Relaxed structures from a DFT study of CH2 adsorbed on Al-terminated θ-CuAl2(001) precovered with 8.2 CH3 per nm²

They can include metastable forms and reference structures, such as a clean host or a free molecule. Learned potentials proposed many of the starting structures, and made any amorphous part.

A slab (Al64C13Cu24H38), relaxed in rev-vdW-DF2 with the first 48 atoms held:
139
Lattice="12.0884 0 0 0 12.0884 0 0 0 22.5" pbc="T T F"
Al 3.979 0.957 6
Al 10.023 0.957 6
Al 0.957 2.065 6
Al 7.001 2.065 6
Al 5.088 3.979 6
Al 11.132 3.979 6
Al 2.065 5.088 6
Al 8.11 5.088 6
Al 3.979 7.001 6
Al 10.023 7.001 6
Al 0.957 8.11 6
Al 7.001 8.11 6
Al 5.088 10.023 6
Al 11.132 10.023 6
Al 2.065 11.132 6
Al 8.11 11.132 6
Cu 0 0 7.218
Cu 6.044 0 7.218
Cu 3.022 3.022 7.218
Cu 9.066 3.022 7.218
Cu 0 6.044 7.218
Cu 6.044 6.044 7.218
Cu 3.022 9.066 7.218
Cu 9.066 9.066 7.218
Al 2.065 0.957 8.435
Al 8.11 0.957 8.435
Al 5.088 2.065 8.435
Al 11.132 2.065 8.435
Al 0.957 3.979 8.435
Al 7.001 3.979 8.435
Al 3.979 5.088 8.435
Al 10.023 5.088 8.435
Al 2.065 7.001 8.435
Al 8.11 7.001 8.435
Al 5.088 8.11 8.435
Al 11.132 8.11 8.435
Al 0.957 10.023 8.435
Al 7.001 10.023 8.435
Al 3.979 11.132 8.435
Al 10.023 11.132 8.435
Cu 0 0 9.653
Cu 6.044 0 9.653
Cu 3.022 3.022 9.653
Cu 9.066 3.022 9.653
Cu 0 6.044 9.653
Cu 6.044 6.044 9.653
Cu 3.022 9.066 9.653
Cu 9.066 9.066 9.653
Al 7.019 1.997 10.744
Al 5.096 3.936 10.711
Al 3.964 6.981 10.727
Al 0.919 8.134 10.743
Al 9.964 0.901 10.779
Al 8.185 5.17 10.784
Al 11.057 10.07 10.802
Al 0.984 2.107 10.912
Al 11.171 3.984 10.867
Al 1.998 5.041 10.861
Al 6.97 8.118 10.864
Al 5.096 10.008 10.878
Al 8.077 11.085 10.851
Al 2.158 11.218 10.862
Al 10.109 7.097 10.995
Al 4.054 1.035 11.057
Cu 9.07 3.003 12.014
Cu 12.081 0.066 12.079
Cu 5.977 5.962 12.056
Cu 2.986 8.991 12.082
Cu 6.149 0.02 12.198
Cu 9.065 9.133 12.229
Cu 3.115 3.143 12.256
Cu 0.087 6.145 12.284
Al 6.866 3.701 12.776
Al 0.722 9.933 12.831
Al 10.041 5.052 13.113
Al 7.973 7.049 13.135
Al 10.971 1.98 13.164
Al 4.08 11.033 13.171
Al 1.969 1.127 13.295
Al 4.28 7.255 13.424
Al 8.105 1.26 13.559
Al 5.012 1.808 13.619
Al 1.978 5.006 13.645
Al 10.921 8.071 13.627
Al 7.593 10.628 13.594
Al 10.312 11.14 13.573
Al 4.659 4.597 13.843
Al 1.633 7.698 13.861
C 8.723 5.744 14.418
H 5.96 8.733 14.636
H 7.965 4.976 14.657
C 11.172 2.815 14.947
C 5.443 7.812 14.94
H 12.05 3.466 14.969
H 6.205 7.04 15.135
C 3.63 10.619 15.058
H 10.286 3.422 15.191
H 2.539 10.6 15.172
C 1.646 0.998 15.25
H 3.992 9.607 15.257
H 0.747 0.397 15.43
H 9.123 6.134 15.358
C 8.166 1.718 15.517
C 10.732 11.098 15.542
C 4.971 1.585 15.601
C 1.684 4.777 15.619
C 10.645 7.88 15.599
C 7.33 10.406 15.564
H 1.474 2 15.659
H 8.009 2.793 15.7
H 2.471 0.547 15.802
H 11.295 2.077 15.751
C 4.939 4.761 15.827
C 1.741 7.987 15.849
H 11.738 10.712 15.762
H 4.045 11.296 15.811
H 10.671 0.033 15.941
H 5.329 0.59 15.891
H 9.154 1.454 15.916
H 0.673 5.067 15.939
H 10.911 6.87 15.948
H 4.952 8.02 15.904
H 9.603 8.088 15.882
H 7.679 9.423 15.914
H 6.282 10.523 15.869
H 3.98 1.753 16.036
H 5.656 2.321 16.032
H 1.889 3.761 15.982
H 7.419 1.161 16.09
H 6.004 4.638 16.087
H 2.393 5.445 16.125
H 11.285 8.592 16.13
H 1.455 9.013 16.121
H 10.007 10.485 16.09
H 7.921 11.178 16.075
H 4.616 5.747 16.183
H 2.769 7.819 16.203
H 4.363 4.002 16.369
H 1.082 7.294 16.383

A slab (Al64C13Cu24H38), relaxed in rev-vdW-DF2 with the first 48 atoms held:
139
Lattice="12.0884 0 0 0 12.0884 0 0 0 22.5" pbc="T T F"
Al 3.979 0.957 6
Al 10.023 0.957 6
Al 0.957 2.065 6
Al 7.001 2.065 6
Al 5.088 3.979 6
Al 11.132 3.979 6
Al 2.065 5.088 6
Al 8.11 5.088 6
Al 3.979 7.001 6
Al 10.023 7.001 6
Al 0.957 8.11 6
Al 7.001 8.11 6
Al 5.088 10.023 6
Al 11.132 10.023 6
Al 2.065 11.132 6
Al 8.11 11.132 6
Cu 0 0 7.218
Cu 6.044 0 7.218
Cu 3.022 3.022 7.218
Cu 9.066 3.022 7.218
Cu 0 6.044 7.218
Cu 6.044 6.044 7.218
Cu 3.022 9.066 7.218
Cu 9.066 9.066 7.218
Al 2.065 0.957 8.435
Al 8.11 0.957 8.435
Al 5.088 2.065 8.435
Al 11.132 2.065 8.435
Al 0.957 3.979 8.435
Al 7.001 3.979 8.435
Al 3.979 5.088 8.435
Al 10.023 5.088 8.435
Al 2.065 7.001 8.435
Al 8.11 7.001 8.435
Al 5.088 8.11 8.435
Al 11.132 8.11 8.435
Al 0.957 10.023 8.435
Al 7.001 10.023 8.435
Al 3.979 11.132 8.435
Al 10.023 11.132 8.435
Cu 0 0 9.653
Cu 6.044 0 9.653
Cu 3.022 3.022 9.653
Cu 9.066 3.022 9.653
Cu 0 6.044 9.653
Cu 6.044 6.044 9.653
Cu 3.022 9.066 9.653
Cu 9.066 9.066 9.653
Al 10.003 0.941 10.726
Al 6.958 2.074 10.711
Al 5.02 3.997 10.743
Al 11.157 9.984 10.743
Al 8.192 5.163 10.784
Al 3.923 6.942 10.78
Al 1.004 8.033 10.802
Al 0.94 2.075 10.878
Al 11.139 3.948 10.864
Al 2.019 5.055 10.851
Al 7.006 8.149 10.867
Al 5.13 10.051 10.913
Al 8.062 11.063 10.861
Al 2.151 11.224 10.861
Al 10.119 7.087 10.995
Al 4.057 1.032 11.057
Cu 6.026 6.048 12.014
Cu 8.983 2.955 12.056
Cu 3.089 9.06 12.079
Cu 12.013 12.052 12.082
Cu 3.043 3.128 12.198
Cu 0.066 6.041 12.227
Cu 6.165 0.094 12.256
Cu 9.169 9.153 12.283
Al 6.723 3.844 12.775
Al 0.869 9.788 12.831
Al 10.071 4.951 13.135
Al 8.075 7.019 13.112
Al 1.967 1.058 13.169
Al 5.004 7.95 13.162
Al 4.148 11.037 13.295
Al 10.27 1.251 13.423
Al 4.828 1.989 13.619
Al 1.561 4.569 13.595
Al 4.283 5.084 13.562
Al 2.079 7.284 13.567
Al 11.095 7.896 13.625
Al 8.035 11.049 13.645
Al 7.616 1.639 13.845
Al 10.723 10.697 13.863
C 8.766 5.702 14.418
H 11.738 2.944 14.623
H 7.998 4.944 14.658
C 10.824 2.421 14.936
C 5.839 8.154 14.946
H 6.487 9.034 14.967
C 1.551 0.61 15.057
H 10.047 3.177 15.133
H 6.448 7.269 15.189
H 1.528 11.608 15.171
H 0.54 0.976 15.252
C 4.02 10.711 15.251
H 9.157 6.102 15.357
H 3.43 9.806 15.43
C 4.745 5.143 15.519
C 2.037 7.701 15.536
C 4.599 1.95 15.6
C 1.333 4.302 15.563
C 10.907 7.621 15.597
C 7.803 10.75 15.618
H 5.818 4.977 15.702
H 5.024 10.552 15.661
H 2.227 1.023 15.811
C 7.775 1.917 15.83
H 5.1 8.275 15.75
H 1.651 8.706 15.758
C 11.015 10.802 15.85
H 3.559 11.531 15.801
H 11.042 1.934 15.9
H 3.605 2.314 15.887
H 1.437 3.251 15.867
H 0.353 4.661 15.909
H 4.49 6.134 15.916
H 11.112 6.578 15.879
H 3.06 7.638 15.936
H 9.899 7.888 15.947
H 8.092 9.737 15.936
H 4.759 0.959 16.038
H 5.337 2.632 16.034
H 6.787 10.955 15.98
H 7.649 2.981 16.091
H 4.181 4.403 16.095
H 2.109 4.883 16.078
H 1.423 6.975 16.084
H 11.621 8.258 16.128
H 12.04 10.515 16.122
H 8.472 11.456 16.126
H 8.76 1.594 16.188
H 10.848 11.83 16.205
H 7.015 1.338 16.368
H 10.32 10.144 16.384

A slab (Al64C13Cu24H38), relaxed in rev-vdW-DF2 with the first 48 atoms held:
139
Lattice="12.0884 0 0 0 12.0884 0 0 0 22.5" pbc="T T F"
Al 3.979 0.957 6
Al 10.023 0.957 6
Al 0.957 2.065 6
Al 7.001 2.065 6
Al 5.088 3.979 6
Al 11.132 3.979 6
Al 2.065 5.088 6
Al 8.11 5.088 6
Al 3.979 7.001 6
Al 10.023 7.001 6
Al 0.957 8.11 6
Al 7.001 8.11 6
Al 5.088 10.023 6
Al 11.132 10.023 6
Al 2.065 11.132 6
Al 8.11 11.132 6
Cu 0 0 7.218
Cu 6.044 0 7.218
Cu 3.022 3.022 7.218
Cu 9.066 3.022 7.218
Cu 0 6.044 7.218
Cu 6.044 6.044 7.218
Cu 3.022 9.066 7.218
Cu 9.066 9.066 7.218
Al 2.065 0.957 8.435
Al 8.11 0.957 8.435
Al 5.088 2.065 8.435
Al 11.132 2.065 8.435
Al 0.957 3.979 8.435
Al 7.001 3.979 8.435
Al 3.979 5.088 8.435
Al 10.023 5.088 8.435
Al 2.065 7.001 8.435
Al 8.11 7.001 8.435
Al 5.088 8.11 8.435
Al 11.132 8.11 8.435
Al 0.957 10.023 8.435
Al 7.001 10.023 8.435
Al 3.979 11.132 8.435
Al 10.023 11.132 8.435
Cu 0 0 9.653
Cu 6.044 0 9.653
Cu 3.022 3.022 9.653
Cu 9.066 3.022 9.653
Cu 0 6.044 9.653
Cu 6.044 6.044 9.653
Cu 3.022 9.066 9.653
Cu 9.066 9.066 9.653
Al 3.921 0.875 10.707
Al 11.074 3.966 10.742
Al 0.916 2.045 10.79
Al 6.99 2.061 10.761
Al 5.095 4.006 10.823
Al 9.929 6.949 10.835
Al 6.985 8.122 10.792
Al 0.963 8.165 10.79
Al 5.044 10.028 10.785
Al 11.128 10.107 10.803
Al 8.171 11.23 10.811
Al 2.116 5.146 10.865
Al 10.052 0.996 11.008
Al 8.038 5.055 10.992
Al 3.994 7.064 10.969
Al 2.014 11.137 11.031
Cu 6 0.007 12.031
Cu 12.071 6.124 12.031
Cu 2.897 3.001 12.081
Cu 9.05 9.117 12.067
Cu 8.939 3.018 12.164
Cu 6.064 6.136 12.19
Cu 2.986 9.084 12.228
Cu 0.013 0.117 12.303
Al 5.16 2.192 12.901
Al 0.615 3.926 12.871
Al 11.247 8.327 12.855
Al 6.879 9.943 12.88
Al 10.055 5.063 13.124
Al 3.942 5.173 13.075
Al 7.65 1.271 13.423
Al 10.281 10.857 13.412
Al 6.965 4.126 13.513
Al 1.614 7.346 13.506
Al 7.816 7.422 13.465
Al 4.398 10.744 13.451
Al 10.749 2.054 13.568
Al 4.939 8.001 13.569
Al 1.075 10.218 13.568
H 3.518 0.841 13.824
C 3.361 1.933 13.754
Al 1.359 1.554 13.993
H 3.471 2.38 14.752
C 3.504 4.861 14.997
H 2.538 4.346 15.1
C 10.225 5.518 15.055
H 10.58 6.55 15.164
C 7.482 0.757 15.345
H 4.289 4.206 15.403
H 11.025 4.864 15.432
C 1.246 7.001 15.444
C 8.074 7.778 15.416
C 10.041 10.7 15.384
C 4.338 11.341 15.352
H 7.106 11.814 15.407
H 4.957 0.148 15.474
C 10.389 2.231 15.527
C 6.95 4.274 15.513
H 3.48 5.763 15.609
H 1.044 5.932 15.596
C 4.832 7.861 15.566
H 9.14 7.895 15.644
C 1.274 10.23 15.557
H 9.417 2.721 15.666
H 9.339 5.379 15.679
H 0.337 7.552 15.723
H 7.585 8.734 15.654
H 10.352 9.682 15.66
H 9.002 10.825 15.707
H 3.332 11.563 15.718
H 6.723 1.414 15.798
H 8.391 0.837 15.945
H 6.209 3.556 15.899
H 6.648 5.272 15.857
H 5.171 6.887 15.943
H 3.821 8.051 15.949
H 2.183 9.699 15.869
H 10.676 11.405 15.936
C 1.31 1.573 15.993
H 11.157 2.873 15.975
H 7.909 4.022 15.986
H 5.495 8.624 15.995
H 0.413 9.693 15.978
H 4.753 10.547 15.991
H 1.284 11.228 16.006
H 10.382 1.286 16.081
H 7.662 7.009 16.082
H 2.039 7.306 16.137
H 1.284 2.631 16.31
H 2.254 1.151 16.373
H 0.476 1.062 16.486

A slab (Al64C13Cu24H38), relaxed in rev-vdW-DF2 with the first 48 atoms held:
139
Lattice="12.0884 0 0 0 12.0884 0 0 0 22.5" pbc="T T F"
Al 3.979 0.957 6
Al 10.023 0.957 6
Al 0.957 2.065 6
Al 7.001 2.065 6
Al 5.088 3.979 6
Al 11.132 3.979 6
Al 2.065 5.088 6
Al 8.11 5.088 6
Al 3.979 7.001 6
Al 10.023 7.001 6
Al 0.957 8.11 6
Al 7.001 8.11 6
Al 5.088 10.023 6
Al 11.132 10.023 6
Al 2.065 11.132 6
Al 8.11 11.132 6
Cu 0 0 7.218
Cu 6.044 0 7.218
Cu 3.022 3.022 7.218
Cu 9.066 3.022 7.218
Cu 0 6.044 7.218
Cu 6.044 6.044 7.218
Cu 3.022 9.066 7.218
Cu 9.066 9.066 7.218
Al 2.065 0.957 8.435
Al 8.11 0.957 8.435
Al 5.088 2.065 8.435
Al 11.132 2.065 8.435
Al 0.957 3.979 8.435
Al 7.001 3.979 8.435
Al 3.979 5.088 8.435
Al 10.023 5.088 8.435
Al 2.065 7.001 8.435
Al 8.11 7.001 8.435
Al 5.088 8.11 8.435
Al 11.132 8.11 8.435
Al 0.957 10.023 8.435
Al 7.001 10.023 8.435
Al 3.979 11.132 8.435
Al 10.023 11.132 8.435
Cu 0 0 9.653
Cu 6.044 0 9.653
Cu 3.022 3.022 9.653
Cu 9.066 3.022 9.653
Cu 0 6.044 9.653
Cu 6.044 6.044 9.653
Cu 3.022 9.066 9.653
Cu 9.066 9.066 9.653
Al 3.914 6.944 10.674
Al 9.933 0.865 10.842
Al 7.006 2.017 10.795
Al 1.009 2.078 10.796
Al 5.06 3.951 10.772
Al 11.168 4.014 10.797
Al 8.193 5.16 10.755
Al 0.951 8.071 10.799
Al 11.101 10.012 10.791
Al 2.145 11.214 10.805
Al 6.962 8.142 10.879
Al 5.04 10.075 10.851
Al 4.041 0.999 11.014
Al 2.068 5.061 10.96
Al 10.11 7.062 10.976
Al 8.043 11.058 10.999
Cu 6.003 6.011 12.017
Cu 2.99 9.048 12.044
Cu 0.039 0.021 12.066
Cu 9.111 3.087 12.077
Cu 3.08 3.042 12.244
Cu 9.029 9.078 12.229
Cu 6.074 12.057 12.243
Cu 0.074 6.065 12.254
Al 6.853 3.84 12.82
Al 11.286 2.211 12.851
Al 0.83 9.893 12.858
Al 8.216 6.792 13.005
Al 4.644 7.642 13.185
Al 7.855 1.351 13.415
Al 10.4 10.852 13.414
Al 1.658 1.35 13.501
Al 4.554 10.411 13.528
Al 4.988 1.931 13.567
Al 1.237 4.204 13.562
Al 10.475 4.673 13.569
Al 4.372 4.843 13.594
Al 1.837 7.365 13.572
Al 11.017 7.99 13.558
Al 7.291 10.295 13.773
H 6.649 8.285 14.185
C 5.728 8.882 14.295
C 7.946 6.288 14.93
H 7.735 5.21 14.995
C 3.638 10.927 15.195
C 8.223 1.695 15.345
H 7.045 6.798 15.3
H 2.74 10.309 15.335
H 3.34 11.972 15.26
H 5.535 8.932 15.377
C 10.753 11.157 15.353
C 1.344 1.079 15.458
H 8.051 2.771 15.5
C 1.606 4.244 15.527
C 10.394 4.343 15.546
C 10.743 7.951 15.538
H 11.799 10.863 15.519
H 10.663 0.125 15.639
H 9.266 1.489 15.619
C 4.957 1.792 15.56
C 4.756 5.109 15.556
H 8.773 6.517 15.605
C 1.926 7.651 15.561
H 1.214 0.019 15.693
H 0.404 1.597 15.704
H 10.768 3.326 15.739
H 2.424 3.547 15.742
C 7.601 10.624 15.718
H 5.781 4.78 15.775
H 4.698 6.178 15.816
H 9.752 8.348 15.799
H 1.744 8.709 15.798
H 5.307 0.809 15.902
H 1.888 5.224 15.92
H 7.563 1.143 16.021
H 3.973 1.978 16.007
H 5.645 2.55 15.958
H 9.38 4.4 15.955
H 10.845 6.953 15.98
H 2.916 7.386 15.964
H 11.496 8.6 16.004
H 10.129 10.552 16.014
H 4.313 10.729 16.044
H 8.346 11.345 16.047
H 2.123 1.48 16.115
H 0.725 3.893 16.076
H 11.029 5.041 16.107
H 1.17 7.062 16.095
H 6.624 10.931 16.128
H 4.076 4.567 16.22
H 7.846 9.644 16.165

A slab (Al64C13Cu24H38), relaxed in rev-vdW-DF2 with the first 48 atoms held:
139
Lattice="12.0884 0 0 0 12.0884 0 0 0 22.5" pbc="T T F"
Al 3.979 0.957 6
Al 10.023 0.957 6
Al 0.957 2.065 6
Al 7.001 2.065 6
Al 5.088 3.979 6
Al 11.132 3.979 6
Al 2.065 5.088 6
Al 8.11 5.088 6
Al 3.979 7.001 6
Al 10.023 7.001 6
Al 0.957 8.11 6
Al 7.001 8.11 6
Al 5.088 10.023 6
Al 11.132 10.023 6
Al 2.065 11.132 6
Al 8.11 11.132 6
Cu 0 0 7.218
Cu 6.044 0 7.218
Cu 3.022 3.022 7.218
Cu 9.066 3.022 7.218
Cu 0 6.044 7.218
Cu 6.044 6.044 7.218
Cu 3.022 9.066 7.218
Cu 9.066 9.066 7.218
Al 2.065 0.957 8.435
Al 8.11 0.957 8.435
Al 5.088 2.065 8.435
Al 11.132 2.065 8.435
Al 0.957 3.979 8.435
Al 7.001 3.979 8.435
Al 3.979 5.088 8.435
Al 10.023 5.088 8.435
Al 2.065 7.001 8.435
Al 8.11 7.001 8.435
Al 5.088 8.11 8.435
Al 11.132 8.11 8.435
Al 0.957 10.023 8.435
Al 7.001 10.023 8.435
Al 3.979 11.132 8.435
Al 10.023 11.132 8.435
Cu 0 0 9.653
Cu 6.044 0 9.653
Cu 3.022 3.022 9.653
Cu 9.066 3.022 9.653
Cu 0 6.044 9.653
Cu 6.044 6.044 9.653
Cu 3.022 9.066 9.653
Cu 9.066 9.066 9.653
Al 11.171 3.954 10.742
Al 8.124 5.107 10.726
Al 6.992 8.153 10.711
Al 5.069 10.091 10.744
Al 1.033 2.017 10.802
Al 3.903 6.918 10.784
Al 2.124 11.187 10.781
Al 9.931 0.871 10.861
Al 4.011 1.003 10.851
Al 6.992 2.082 10.878
Al 5.118 3.971 10.864
Al 10.092 7.049 10.863
Al 0.917 8.104 10.867
Al 11.103 9.981 10.913
Al 1.979 4.991 10.995
Al 8.034 11.054 11.057
Cu 3.018 9.085 12.014
Cu 9.105 3.098 12.083
Cu 6.112 6.128 12.057
Cu 0.006 12.021 12.08
Cu 3.024 2.956 12.228
Cu 5.938 12.069 12.198
Cu 12.001 5.941 12.284
Cu 8.971 8.945 12.257
Al 11.368 2.154 12.831
Al 5.222 8.387 12.775
Al 4.117 5.038 13.137
Al 2.048 7.034 13.112
Al 8.01 1.054 13.168
Al 1.112 10.103 13.161
Al 10.117 10.961 13.296
Al 7.821 4.844 13.424
Al 1.778 0.945 13.57
Al 4.496 1.462 13.594
Al 1.17 4.016 13.627
Al 10.101 7.071 13.647
Al 7.075 10.282 13.619
Al 3.981 10.829 13.558
Al 7.425 7.495 13.848
Al 10.46 4.385 13.869
C 3.365 6.344 14.418
H 6.132 3.363 14.613
H 4.123 7.112 14.658
C 6.649 4.279 14.931
C 0.912 9.267 14.944
H 0.035 8.615 14.965
C 8.46 1.468 15.055
H 5.887 5.05 15.127
H 9.551 1.486 15.169
H 1.799 8.661 15.188
H 8.1 2.481 15.252
C 10.441 11.086 15.252
H 2.964 5.954 15.357
H 11.341 11.685 15.433
C 1.359 0.985 15.538
C 3.917 10.371 15.516
C 4.763 1.691 15.562
C 1.446 4.205 15.599
C 10.401 7.306 15.62
C 7.11 10.509 15.6
H 4.081 9.297 15.7
H 0.788 10.004 15.749
H 10.61 10.083 15.659
H 8.044 0.793 15.809
H 0.354 1.374 15.758
C 7.144 7.332 15.832
H 9.616 11.539 15.803
H 5.813 1.579 15.865
H 4.413 2.676 15.907
H 2.489 3.998 15.88
H 7.131 4.06 15.896
C 10.35 4.095 15.856
H 1.179 5.213 15.949
H 11.413 7.017 15.939
H 2.926 10.628 15.91
H 6.749 11.505 15.886
H 1.417 12.049 15.936
H 10.198 8.323 15.981
H 6.425 9.773 16.032
H 8.1 10.346 16.04
H 4.176 0.921 16.079
H 2.086 1.595 16.088
H 10.637 3.07 16.128
H 0.808 3.491 16.13
H 9.694 6.64 16.129
H 6.08 7.459 16.091
H 4.657 10.935 16.091
H 9.322 4.261 16.21
H 7.464 6.346 16.19
H 11.008 4.789 16.391
H 7.722 8.09 16.373

A slab (Al64C12Cu24H36), relaxed in rev-vdW-DF2 with the first 48 atoms held:
136
Lattice="12.0884 0 0 0 12.0884 0 0 0 22.5" pbc="T T F"
Al 3.979 0.957 6
Al 10.023 0.957 6
Al 0.957 2.065 6
Al 7.001 2.065 6
Al 5.088 3.979 6
Al 11.132 3.979 6
Al 2.065 5.088 6
Al 8.11 5.088 6
Al 3.979 7.001 6
Al 10.023 7.001 6
Al 0.957 8.11 6
Al 7.001 8.11 6
Al 5.088 10.023 6
Al 11.132 10.023 6
Al 2.065 11.132 6
Al 8.11 11.132 6
Cu 0 0 7.218
Cu 6.044 0 7.218
Cu 3.022 3.022 7.218
Cu 9.066 3.022 7.218
Cu 0 6.044 7.218
Cu 6.044 6.044 7.218
Cu 3.022 9.066 7.218
Cu 9.066 9.066 7.218
Al 2.065 0.957 8.435
Al 8.11 0.957 8.435
Al 5.088 2.065 8.435
Al 11.132 2.065 8.435
Al 0.957 3.979 8.435
Al 7.001 3.979 8.435
Al 3.979 5.088 8.435
Al 10.023 5.088 8.435
Al 2.065 7.001 8.435
Al 8.11 7.001 8.435
Al 5.088 8.11 8.435
Al 11.132 8.11 8.435
Al 0.957 10.023 8.435
Al 7.001 10.023 8.435
Al 3.979 11.132 8.435
Al 10.023 11.132 8.435
Cu 0 0 9.653
Cu 6.044 0 9.653
Cu 3.022 3.022 9.653
Cu 9.066 3.022 9.653
Cu 0 6.044 9.653
Cu 6.044 6.044 9.653
Cu 3.022 9.066 9.653
Cu 9.066 9.066 9.653
Al 11.174 3.957 10.716
Al 8.118 5.094 10.736
Al 3.907 6.928 10.717
Al 6.981 8.154 10.745
Al 4.01 0.992 10.845
Al 1.035 2.014 10.77
Al 5.146 3.933 10.838
Al 0.891 8.145 10.84
Al 5.071 10.08 10.789
Al 2.114 11.182 10.783
Al 9.95 0.888 10.887
Al 7.02 2.069 10.894
Al 1.967 4.981 10.915
Al 10.076 7.055 10.853
Al 11.088 10.008 10.927
Al 8.041 11.066 11.043
Cu 3.001 9.095 12.032
Cu 9.154 3.116 12.097
Cu 6.112 6.114 12.077
Cu 0.014 12.061 12.094
Cu 3.007 2.948 12.198
Cu 11.986 5.966 12.249
Cu 5.951 12.081 12.193
Cu 8.968 8.966 12.255
Al 11.456 2.231 12.823
Al 5.128 8.298 12.857
Al 3.996 5.151 12.97
Al 2.143 6.954 12.959
Al 8.042 1.056 13.179
Al 1.124 10.166 13.188
Al 10.129 10.968 13.314
Al 7.9 4.882 13.436
Al 3.981 10.876 13.543
Al 1.807 0.989 13.584
Al 4.523 1.504 13.566
Al 10.098 7.091 13.637
Al 7.051 10.272 13.584
Al 1.317 4.224 13.65
Al 7.424 7.52 13.848
Al 10.543 4.424 13.882
H 6.198 3.386 14.575
C 6.697 4.304 14.914
H 0.108 8.596 14.943
C 0.963 9.28 14.95
C 8.513 1.496 15.057
H 5.921 5.068 15.077
H 1.876 8.691 15.135
H 9.605 1.51 15.16
H 8.158 2.514 15.245
C 10.486 11.116 15.264
H 11.361 11.759 15.424
C 1.377 1.16 15.544
C 4.784 1.741 15.532
C 3.933 10.435 15.507
C 1.731 4.565 15.583
C 10.4 7.344 15.607
C 7.123 10.529 15.562
H 0.37 1.552 15.745
H 4.092 9.364 15.708
H 10.714 10.125 15.672
H 8.101 0.832 15.824
H 5.83 1.606 15.84
H 2.808 4.441 15.777
C 7.14 7.356 15.832
H 0.831 9.973 15.792
H 6.79 11.537 15.84
H 9.652 11.53 15.832
H 4.455 2.736 15.866
H 7.16 4.09 15.89
C 10.516 4.124 15.868
H 1.462 5.599 15.855
H 11.414 7.072 15.932
H 2.945 10.706 15.903
H 1.448 0.166 16.014
H 2.099 1.814 16.049
H 10.18 8.362 15.954
H 6.433 9.814 16.02
H 8.119 10.35 15.982
H 4.175 0.989 16.052
H 10.839 3.105 16.124
H 9.702 6.671 16.122
H 6.073 7.475 16.081
H 4.681 11.004 16.067
H 1.184 3.883 16.248
H 7.466 6.373 16.192
H 9.496 4.262 16.26
H 11.176 4.833 16.382
H 7.708 8.12 16.376
